Relaxed crystal structures

MnGeO3 (Pbca), relaxed in r2SCAN+U:
{"group": "Pbca", "cell": {"a": 5.48, "b": 19.335, "c": 9.27}, "sites": [["Mn", "8c", 0.1403, 0.1235, 0.1537], ["Mn", "8c", 0.1498, 0.1225, 0.517], ["Ge", "8c", 0.0353, 0.7295, 0.6571], ["Ge", "8c", 0.2018, 0.0273, 0.8371], ["O", "8c", 0.023, 0.6808, 0.1602], ["O", "8c", 0.0443, 0.6902, 0.4903], ["O", "8c", 0.1103, 0.5548, 0.6872], ["O", "8c", 0.1778, 0.5685, 0.9849], ["O", "8c", 0.1825, 0.1941, 0.723], ["O", "8c", 0.1968, 0.5629, 0.3395]]}

BaMnO2 (P3121), relaxed in r2SCAN+U:
{"group": "P3_121", "cell": {"a": 5.924, "c": 6.916}, "sites": [["Mn", "3a", 0.396, 0, "1/3"], ["Ba", "3b", 0.3457, 0, "5/6"], ["O", "6c", 0.4351, 0.3169, 0.2075]]}

Ba2MnO3 (Pnma), relaxed in r2SCAN+U:
{"group": "Pnma", "cell": {"a": 10.44, "b": 3.709, "c": 10.979}, "sites": [["Ba", "4c", 0.1638, 0.25, 0.4744], ["Ba", "4c", 0.5105, 0.25, 0.6654], ["Mn", "4c", 0.2555, 0.25, 0.2004], ["O", "4c", 0.1393, 0.25, 0.0553], ["O", "4c", 0.4366, 0.25, 0.1371], ["O", "4c", 0.2739, 0.25, 0.7834]]}

Sr2MnO3 (Pnma), relaxed in r2SCAN+U:
{"group": "Pnma", "cell": {"a": 9.958, "b": 3.559, "c": 10.399}, "sites": [["Sr", "4c", 0.1594, 0.25, 0.478], ["Sr", "4c", 0.5114, 0.25, 0.6629], ["Mn", "4c", 0.2522, 0.25, 0.2059], ["O", "4c", 0.1283, 0.25, 0.0567], ["O", "4c", 0.4392, 0.25, 0.1353], ["O", "4c", 0.2788, 0.25, 0.7995]]}

La2MnO4 (P42/ncm), relaxed in r2SCAN+U:
{"group": "P4_2/ncm", "origin": 2, "cell": {"a": 5.767, "c": 12.392}, "sites": [["La", "8i", 0.984, 0.984, 0.3615], ["Mn", "4d", 0, 0, 0], ["O", "4e", 0.25, 0.25, 0.9656], ["O", "4a", 0.75, 0.25, 0], ["O", "8i", 0.0629, 0.0629, 0.1844]]}

MnSc2O4 (Fd-3m), relaxed in r2SCAN+U:
{"group": "Fd-3m", "origin": 2, "cell": {"a": 8.842}, "sites": [["Mn", "8a", 0.125, 0.125, 0.125], ["Sc", "16d", 0.5, 0.5, 0.5], ["O", "32e", 0.2614, 0.2614, 0.2614]]}

Ba2MnO3 (Pnma), relaxed in r2SCAN:
{"group": "Pnma", "cell": {"a": 7.65, "b": 3.74, "c": 14.697}, "sites": [["Ba", "4c", 0.4181, 0.25, 0.7153], ["Ba", "4c", 0.272, 0.25, 0.4537], ["Mn", "4c", 0.3804, 0.25, 0.1275], ["O", "4c", 0.3253, 0.25, 0.2637], ["O", "4c", 0.1396, 0.25, 0.0699], ["O", "4c", 0.0139, 0.25, 0.6033]]}

Ba3MnO5 (I4/mcm), relaxed in r2SCAN:
{"group": "I4/mcm", "cell": {"a": 7.223, "c": 11.922}, "sites": [["Ba", "4a", 0, 0, 0.25], ["Ba", "8h", 0.6775, 0.1775, 0], ["Mn", "4b", 0, 0.5, 0.25], ["O", "4c", 0, 0, 0], ["O", "16l", 0.1302, 0.6302, 0.1522]]}

Ba3MnO4 (P-421c), relaxed in r2SCAN+U:
{"group": "P-42_1c", "cell": {"a": 6.284, "c": 7.984}, "sites": [["Ba", "4d", 0, 0.5, 0.2771], ["Ba", "2a", 0, 0, 0], ["Mn", "2b", 0, 0, 0.5], ["O", "8e", 0.264, 0.2967, 0.0929]]}

Ra2MnO3 (Pnma), relaxed in r2SCAN+U:
{"group": "Pnma", "cell": {"a": 10.724, "b": 3.794, "c": 11.276}, "sites": [["Ra", "4c", 0.1654, 0.25, 0.4738], ["Ra", "4c", 0.5102, 0.25, 0.6665], ["Mn", "4c", 0.2564, 0.25, 0.199], ["O", "4c", 0.144, 0.25, 0.0562], ["O", "4c", 0.4341, 0.25, 0.1389], ["O", "4c", 0.2726, 0.25, 0.7777]]}
